Relaxed structures: Fm-3m TbTe(100) on P-31c Ti3O(0001)

6 cells of TbTe(100) on 5 of Ti3O(0001), with [01-1] along [1-100]; the film is strained by +2.2% and −1.7% in the plane and +0.1% along its normal. The learned potential PET-MAD placed the film on the substrate, for up to three pairs of terminations. DFT then relaxed up to 6 Å on each side of the interface, with the rest of the substrate held and the rest of the film rigid, and the same atoms of each slab alone.

The interface (30 O, 24 Tb, 24 Te and 90 Ti atoms), relaxed in r2SCAN+rVV10:
168
Lattice="0 8.8802 0 -12.8174 -4.4401 0 0 0 38.4" pbc="T T F"
O -10.26 -2.96 6.796
O -10.258 -0.001 6.798
O -5.132 -0.001 6.798
O -0.005 -0.001 6.798
O -7.697 1.48 6.796
O -2.57 1.48 6.796
O -7.695 4.439 6.798
O -2.568 4.439 6.798
O -5.133 5.92 6.796
O -0.006 5.92 6.796
Ti -11.929 -3.024 7.744
Ti -9.476 -1.478 7.742
Ti -4.348 -1.478 7.742
Ti -11.932 0.066 7.744
Ti -6.805 0.066 7.744
Ti -1.678 0.066 7.744
Ti -9.366 1.416 7.744
Ti -4.239 1.416 7.744
Ti -12.039 2.962 7.742
Ti -6.912 2.962 7.742
Ti -1.785 2.962 7.742
Ti -9.368 4.506 7.744
Ti -4.242 4.506 7.744
Ti -6.802 5.856 7.744
Ti -1.675 5.856 7.744
Ti -11.121 -1.464 10.006
Ti -5.994 -1.464 10.006
Ti -8.556 -0.024 10.005
Ti -3.429 -0.024 10.005
Ti -11.085 1.481 10.008
Ti -5.958 1.481 10.008
Ti -0.831 1.481 10.008
Ti -8.558 2.976 10.006
Ti -3.43 2.976 10.006
Ti -11.119 4.416 10.005
Ti -5.992 4.416 10.005
Ti -0.865 4.416 10.005
Ti -8.521 5.921 10.008
Ti -3.395 5.921 10.008
Ti -0.867 7.416 10.006
O -7.69 -1.481 11.244
O -10.255 -0.001 11.237
O -5.128 -0.001 11.237
O -0.002 -0.001 11.237
O -10.254 2.959 11.244
O -5.127 2.959 11.244
O 0 2.959 11.244
O -7.692 4.439 11.237
O -2.565 4.439 11.237
O -2.563 7.399 11.244
Ti -11.991 -2.958 12.497
Ti -9.383 -1.457 12.497
Ti -4.256 -1.457 12.497
Ti -11.951 -0.025 12.497
Ti -6.824 -0.025 12.497
Ti -1.697 -0.025 12.497
Ti -9.427 1.482 12.497
Ti -4.3 1.482 12.497
Ti -11.947 2.983 12.497
Ti -6.82 2.983 12.497
Ti -1.693 2.983 12.497
Ti -9.387 4.415 12.497
Ti -4.261 4.415 12.497
Ti -6.864 5.922 12.497
Ti -1.737 5.923 12.497
Ti -11.076 -1.477 14.713
Ti -5.943 -1.458 14.707
Ti -8.537 0.02 14.73
Ti -3.419 0.033 14.735
Ti -11.113 1.457 14.709
Ti -5.979 1.468 14.733
Ti -0.883 1.455 14.732
Ti -3.385 2.939 14.725
Ti -8.514 2.951 14.714
Ti -11.132 4.47 14.712
Ti -6.008 4.472 14.696
Ti -0.862 4.452 14.716
Ti -8.579 5.893 14.702
Ti -3.434 5.889 14.69
Ti -0.819 7.406 14.713
O -12.795 1.485 15.941
O -2.574 4.412 15.949
O -5.125 5.926 15.922
O -10.266 -2.959 15.967
O -10.239 0.005 15.968
O -5.103 0.031 15.989
O -0.01 0.005 15.983
O -7.666 1.488 15.984
O -2.552 1.476 16.025
O -7.71 4.431 15.951
Ti -6.841 5.923 17.127
Ti -1.69 5.892 17.119
Ti -11.981 -2.965 17.217
Ti -9.44 -1.468 17.232
Ti -4.304 -1.475 17.184
Ti -11.936 0.046 17.207
Ti -9.359 1.451 17.232
Ti -11.981 2.957 17.216
Ti -6.839 2.981 17.236
Ti -9.407 4.447 17.215
Ti -4.289 4.442 17.17
Ti -1.691 -0.001 17.295
Ti -6.777 0.059 17.261
Ti -4.218 1.455 17.333
Ti -1.745 2.983 17.296
Ti -3.396 5.898 19.165
Ti -8.565 5.906 19.283
Ti -6.024 -1.616 19.371
Ti -11.196 -1.517 19.402
Ti -8.429 -0.02 19.442
Ti -11.014 1.479 19.428
Ti -8.456 2.945 19.423
Ti -11.207 4.498 19.394
Ti -0.799 4.536 19.411
Ti -6.026 4.575 19.374
Ti -0.853 7.246 19.397
Ti -3.457 -0.112 19.563
Ti -5.927 1.513 19.573
Ti -0.948 1.488 19.557
Ti -3.463 3.07 19.587
Te -9.918 -0.626 21.793
Te -9.969 3.59 21.773
Te -5.609 -0.575 21.869
Te -5.566 3.537 21.866
Te -1.435 3.511 21.895
Te -1.398 8.323 21.878
Tb -3.478 5.929 21.997
Tb -7.712 5.91 22.128
Tb -11.894 -2.922 22.316
Tb -12.283 1.447 22.283
Tb -7.85 1.507 22.385
Tb -3.503 1.462 22.489
Tb -9.899 -0.751 24.842
Tb -9.883 3.711 24.835
Tb -5.638 -0.689 24.919
Tb -5.649 3.65 24.911
Tb -1.315 3.704 24.916
Tb -1.322 8.139 24.908
Te -3.507 5.919 25.188
Te -7.74 5.924 25.283
Te -12.018 -2.967 25.379
Te -12.005 1.488 25.361
Te -7.793 1.477 25.404
Te -3.457 1.487 25.451
Te -9.893 -0.739 28.079
Te -5.621 -0.739 28.079
Te -9.893 3.701 28.079
Te -5.621 3.701 28.079
Te -1.348 3.701 28.079
Te -1.348 8.141 28.079
Tb -12.031 -2.962 28.519
Tb -12.031 1.478 28.519
Tb -7.758 1.478 28.519
Tb -3.486 1.478 28.519
Tb -7.758 5.918 28.519
Tb -3.486 5.918 28.519
Tb -9.895 -0.738 31.012
Tb -5.623 -0.737 31.012
Tb -9.895 3.703 31.012
Tb -5.623 3.703 31.012
Tb -1.35 3.703 31.012
Tb -1.35 8.143 31.012
Te -12.031 -2.959 31.627
Te -12.031 1.481 31.627
Te -7.758 1.481 31.627
Te -3.486 1.481 31.627
Te -7.758 5.921 31.627
Te -3.486 5.921 31.627

The strained slab of Fm-3m TbTe(100) alone (24 Tb and 24 Te atoms), relaxed in r2SCAN+rVV10:
48
Lattice="0 8.8802 0 -12.8174 -4.4401 0 0 0 23.04" pbc="T T F"
Te -9.841 -0.731 6.519
Te -5.572 -0.732 6.521
Te -9.844 3.708 6.519
Te -5.569 3.709 6.521
Te -1.299 3.707 6.521
Te -1.296 8.15 6.521
Tb -11.977 -2.949 7.226
Tb -11.98 1.486 7.227
Tb -7.706 1.491 7.226
Tb -3.435 1.486 7.226
Tb -7.707 5.926 7.226
Tb -3.433 5.931 7.227
Tb -9.845 -0.733 9.631
Tb -5.568 -0.73 9.634
Tb -9.84 3.709 9.632
Tb -5.572 3.707 9.634
Tb -1.295 3.71 9.634
Tb -1.3 8.147 9.634
Te -11.979 -2.954 10.224
Te -11.977 1.49 10.224
Te -7.708 1.487 10.224
Te -3.433 1.491 10.224
Te -7.706 5.931 10.224
Te -3.435 5.927 10.224
Te -9.842 -0.729 12.926
Te -5.57 -0.729 12.926
Te -9.842 3.712 12.926
Te -5.57 3.712 12.926
Te -1.298 3.712 12.926
Te -1.298 8.152 12.926
Tb -11.98 -2.951 13.366
Tb -11.98 1.489 13.366
Tb -7.707 1.489 13.366
Tb -3.435 1.489 13.366
Tb -7.707 5.929 13.366
Tb -3.435 5.929 13.366
Tb -9.845 -0.727 15.859
Tb -5.572 -0.727 15.859
Tb -9.845 3.713 15.859
Tb -5.572 3.713 15.859
Tb -1.3 3.713 15.859
Tb -1.3 8.153 15.859
Te -11.98 -2.948 16.474
Te -11.98 1.492 16.474
Te -7.707 1.492 16.474
Te -3.435 1.492 16.474
Te -7.707 5.932 16.474
Te -3.435 5.932 16.474

The interface (30 O, 24 Tb, 24 Te and 90 Ti atoms), relaxed in r2SCAN+rVV10:
168
Lattice="0 8.8802 0 -12.8174 -4.4401 0 0 0 38.4" pbc="T T F"
O -10.258 0.002 6.658
O -5.131 0.002 6.658
O -0.004 0.002 6.658
O -7.695 4.442 6.658
O -2.568 4.442 6.658
Ti -11.994 -3.014 7.666
Ti -9.437 -1.425 7.663
Ti -4.31 -1.425 7.663
Ti -11.904 0 7.66
Ti -6.778 0 7.66
Ti -1.651 0 7.66
Ti -9.431 1.426 7.666
Ti -4.304 1.426 7.666
Ti -12.001 3.015 7.663
Ti -6.874 3.015 7.663
Ti -1.747 3.015 7.663
Ti -9.341 4.44 7.66
Ti -4.214 4.44 7.66
Ti -6.867 5.866 7.666
Ti -1.741 5.866 7.666
Ti -11.12 -1.463 9.869
Ti -5.992 -1.463 9.869
Ti -8.559 -0.026 9.871
Ti -3.432 -0.026 9.871
Ti -11.086 1.477 9.871
Ti -5.959 1.477 9.871
Ti -0.832 1.477 9.871
Ti -8.556 2.977 9.869
Ti -3.429 2.977 9.869
Ti -11.123 4.414 9.871
Ti -5.996 4.414 9.871
Ti -0.869 4.414 9.871
Ti -8.522 5.917 9.871
Ti -3.395 5.917 9.871
Ti -0.866 7.417 9.869
O -7.69 -1.482 11.111
O -10.257 -0.001 11.102
O -5.13 -0.001 11.102
O -0.003 -0.001 11.102
O -10.253 2.958 11.111
O -5.127 2.958 11.111
O 0 2.958 11.111
O -7.693 4.439 11.102
O -2.566 4.439 11.102
O -2.563 7.399 11.111
Ti -11.991 -2.958 12.363
Ti -9.383 -1.457 12.363
Ti -4.256 -1.457 12.363
Ti -11.951 -0.025 12.363
Ti -6.824 -0.025 12.363
Ti -1.697 -0.025 12.363
Ti -9.427 1.482 12.363
Ti -4.3 1.482 12.363
Ti -11.947 2.983 12.363
Ti -6.82 2.983 12.363
Ti -1.693 2.983 12.363
Ti -9.387 4.415 12.363
Ti -4.261 4.415 12.363
Ti -6.864 5.922 12.363
Ti -1.737 5.923 12.363
Ti -11.081 -1.482 14.581
Ti -5.954 -1.482 14.581
Ti -8.557 0.025 14.581
Ti -3.43 0.025 14.581
Ti -11.124 1.457 14.581
Ti -5.997 1.457 14.581
Ti -0.871 1.457 14.581
Ti -8.517 2.958 14.581
Ti -3.39 2.958 14.581
Ti -11.12 4.465 14.581
Ti -5.993 4.465 14.581
Ti -0.866 4.465 14.581
Ti -8.561 5.897 14.581
Ti -3.434 5.897 14.581
Ti -0.827 7.398 14.581
O -12.816 -4.434 15.833
O -10.269 -2.961 15.819
O -10.269 0.001 15.82
O -5.128 0.006 15.836
O -12.815 1.476 15.832
O -7.682 1.479 15.824
O -2.566 1.494 15.841
O -7.682 4.439 15.823
O -2.565 4.426 15.842
O -5.127 5.914 15.834
Ti -9.431 -1.479 17.031
Ti -9.397 1.451 17.05
Ti -9.399 4.465 17.046
Ti -11.942 -3.003 17.124
Ti -4.288 -1.479 17.055
Ti -11.945 0.043 17.124
Ti -6.81 0.045 17.112
Ti -1.695 0.044 17.08
Ti -4.261 1.456 17.114
Ti -11.948 2.962 17.061
Ti -6.824 2.96 17.075
Ti -1.723 2.96 17.134
Ti -4.259 4.465 17.114
Ti -6.809 5.874 17.108
Ti -1.695 5.877 17.078
Ti -8.542 2.96 19.111
Ti -0.849 7.401 19.148
Ti -8.575 -2.904 19.185
Ti -8.57 -0.056 19.196
Ti -11.116 -1.478 19.29
Ti -6.01 -1.481 19.282
Ti -3.398 -0.074 19.266
Ti -3.439 2.96 19.313
Ti -0.819 4.436 19.349
Ti -3.4 6.003 19.267
Ti -11.107 1.549 19.388
Ti -5.983 1.518 19.406
Ti -0.817 1.489 19.351
Ti -11.096 4.38 19.39
Ti -5.975 4.407 19.392
O -7.729 -1.49 20.277
O -10.028 2.962 20.329
O -12.763 -1.48 20.376
O -5.051 2.965 20.402
O -2.482 7.401 20.403
Te -2.526 1.063 21.883
Te -2.547 4.848 21.874
Tb -9.019 -1.494 22.101
Tb -4.291 -1.472 22.085
Tb -0.662 7.38 22.089
Te -6.761 0.693 22.198
Tb -8.915 2.961 22.233
Te -6.75 5.215 22.217
Te -11.157 -3.743 22.279
Te -11.139 0.772 22.264
Tb -4.801 2.941 22.585
Tb -0.304 2.971 22.555
Tb -2.545 0.703 24.99
Tb -2.53 5.233 24.975
Tb -11.119 0.73 25.249
Tb -6.72 0.795 25.216
Tb -6.737 5.149 25.228
Tb -11.105 -3.673 25.261
Te -8.904 -1.466 25.365
Te -4.649 -1.478 25.409
Te -8.945 2.963 25.417
Te -0.411 7.411 25.4
Te -4.573 2.976 25.606
Te -0.456 2.962 25.59
Te -11.077 -3.699 28.265
Te -11.077 0.741 28.265
Te -6.805 0.741 28.265
Te -2.532 0.741 28.265
Te -6.805 5.181 28.265
Te -2.532 5.181 28.265
Tb -8.942 -1.482 28.705
Tb -4.67 -1.482 28.705
Tb -8.942 2.958 28.705
Tb -4.67 2.958 28.705
Tb -0.397 2.958 28.705
Tb -0.397 7.398 28.705
Tb -11.079 -3.698 31.198
Tb -11.079 0.742 31.198
Tb -6.807 0.742 31.198
Tb -2.534 0.742 31.198
Tb -6.807 5.183 31.198
Tb -2.534 5.183 31.198
Te -8.942 -1.479 31.813
Te -4.669 -1.479 31.813
Te -8.942 2.961 31.813
Te -4.669 2.961 31.813
Te -0.397 2.961 31.813
Te -0.397 7.401 31.813

The interface (30 O, 24 Tb, 24 Te and 90 Ti atoms), relaxed in r2SCAN+rVV10:
168
Lattice="0 8.8802 0 -12.8174 -4.4401 0 0 0 38.4" pbc="T T F"
Ti -11.973 -2.961 6.71
Ti -9.396 -1.485 6.704
Ti -11.973 -0.01 6.707
Ti -6.846 -0.009 6.707
Ti -1.719 -0.01 6.707
Ti -9.41 1.479 6.71
Ti -4.282 1.479 6.71
Ti -11.96 2.955 6.704
Ti -6.833 2.955 6.704
Ti -1.706 2.955 6.704
Ti -9.409 4.431 6.707
Ti -4.282 4.43 6.707
Ti -6.846 5.919 6.71
Ti -1.719 5.919 6.71
Ti -4.27 7.395 6.704
Ti -11.077 -1.483 8.893
Ti -5.95 -1.483 8.893
Ti -8.562 0.023 8.894
Ti -3.435 0.023 8.894
Ti -11.128 1.448 8.896
Ti -6.001 1.448 8.896
Ti -0.874 1.448 8.896
Ti -8.514 2.957 8.893
Ti -3.387 2.958 8.893
Ti -11.126 4.463 8.894
Ti -5.999 4.463 8.894
Ti -0.872 4.463 8.894
Ti -8.564 5.888 8.896
Ti -3.437 5.888 8.896
Ti -0.823 7.398 8.893
O -10.257 -2.962 10.127
O -10.256 -0.002 10.127
O -5.129 -0.002 10.127
O -7.693 1.478 10.127
O -2.566 1.478 10.127
O -7.692 4.438 10.127
O -2.565 4.438 10.127
O -5.13 5.918 10.127
O -0.003 5.918 10.127
O -0.002 8.879 10.127
Ti -11.948 -2.988 11.387
Ti -9.431 -1.481 11.387
Ti -4.304 -1.481 11.387
Ti -11.95 0.025 11.387
Ti -6.823 0.025 11.387
Ti -1.696 0.025 11.387
Ti -9.384 1.452 11.387
Ti -4.257 1.452 11.387
Ti -11.995 2.959 11.387
Ti -6.868 2.959 11.387
Ti -1.741 2.959 11.387
Ti -9.386 4.465 11.387
Ti -4.259 4.465 11.387
Ti -6.821 5.892 11.387
Ti -1.694 5.892 11.387
Ti -11.124 -1.457 13.594
Ti -5.997 -1.457 13.594
Ti -8.557 -0.025 13.594
Ti -3.43 -0.025 13.594
Ti -11.081 1.482 13.594
Ti -5.954 1.482 13.594
Ti -0.827 1.482 13.594
Ti -8.561 2.983 13.594
Ti -3.434 2.983 13.594
Ti -11.12 4.415 13.594
Ti -5.993 4.415 13.594
Ti -0.866 4.415 13.594
Ti -8.517 5.923 13.594
Ti -3.39 5.923 13.594
Ti -0.871 7.423 13.594
O -12.812 -4.432 14.838
O -10.241 0 14.849
O -5.141 0.001 14.847
O -10.242 2.958 14.842
O -5.141 2.961 14.848
O -0.006 2.959 14.847
O -2.558 4.44 14.838
O -2.565 7.399 14.833
O -7.696 -1.483 14.87
O -7.679 4.449 14.862
Ti -11.984 -2.949 16.101
Ti -9.404 -1.464 16.128
Ti -4.279 -1.465 16.068
Ti -11.941 -0.044 16.102
Ti -1.678 -0.038 16.092
Ti -9.405 1.481 16.107
Ti -4.311 1.484 16.088
Ti -11.951 2.98 16.065
Ti -6.82 2.987 16.13
Ti -1.709 2.977 16.104
Ti -9.365 4.401 16.115
Ti -4.257 4.407 16.09
Ti -1.713 5.926 16.083
Ti -6.808 -0.047 16.163
Ti -6.846 5.934 16.155
Ti -3.431 0.011 18.189
Ti -11.122 1.45 18.222
Ti -11.122 4.468 18.225
Ti -3.421 5.907 18.189
Ti -8.598 0.012 18.329
Ti -6.001 1.432 18.35
Ti -0.896 1.445 18.304
Ti -8.475 2.955 18.35
Ti -3.361 2.956 18.305
Ti -5.993 4.489 18.348
Ti -0.89 4.472 18.3
Ti -8.596 5.901 18.325
Ti -0.787 7.396 18.327
Ti -11.057 -1.487 18.422
Ti -5.872 -1.487 18.453
O -2.608 1.425 19.387
O -12.761 1.463 19.384
O -12.762 4.457 19.382
O -2.606 4.495 19.383
O -10.329 -3.084 19.479
O -10.338 0.115 19.47
O -5 0.105 19.457
O -7.7 1.462 19.474
O -7.696 4.452 19.467
O -4.992 5.81 19.465
Tb -11.954 -3.445 21.139
Tb -11.96 0.481 21.136
Tb -3.613 0.726 21.201
Tb -3.612 5.199 21.201
Tb -7.815 5.276 21.441
Tb -7.81 0.652 21.452
Te -10.01 2.961 21.978
Te -5.683 2.963 22.08
Te -1.457 7.403 22.072
Te -1.425 2.96 22.176
Te -9.865 -1.477 22.315
Te -5.682 -1.479 22.254
Tb -9.99 2.964 25.14
Tb -1.448 7.402 25.131
Te -12.118 -3.705 25.222
Tb -5.721 -1.477 25.237
Te -3.573 0.743 25.234
Te -12.118 0.75 25.22
Te -7.846 0.758 25.165
Tb -5.698 2.96 25.188
Tb -1.429 2.962 25.185
Te -7.845 5.166 25.166
Te -3.573 5.181 25.229
Tb -9.985 -1.478 25.264
Te -9.972 -1.477 28.169
Te -5.699 -1.477 28.169
Te -9.972 2.963 28.169
Te -5.699 2.963 28.169
Te -1.427 2.963 28.169
Te -1.427 7.403 28.169
Tb -12.109 -3.699 28.609
Tb -12.109 0.741 28.609
Tb -7.837 0.741 28.609
Tb -3.564 0.741 28.609
Tb -7.837 5.181 28.609
Tb -3.564 5.181 28.609
Tb -9.974 -1.475 31.102
Tb -5.701 -1.475 31.102
Tb -9.974 2.965 31.102
Tb -5.701 2.965 31.102
Tb -1.429 2.965 31.102
Tb -1.429 7.405 31.102
Te -12.109 -3.697 31.717
Te -12.109 0.744 31.717
Te -7.837 0.744 31.717
Te -3.564 0.744 31.717
Te -7.837 5.184 31.717
Te -3.564 5.184 31.717
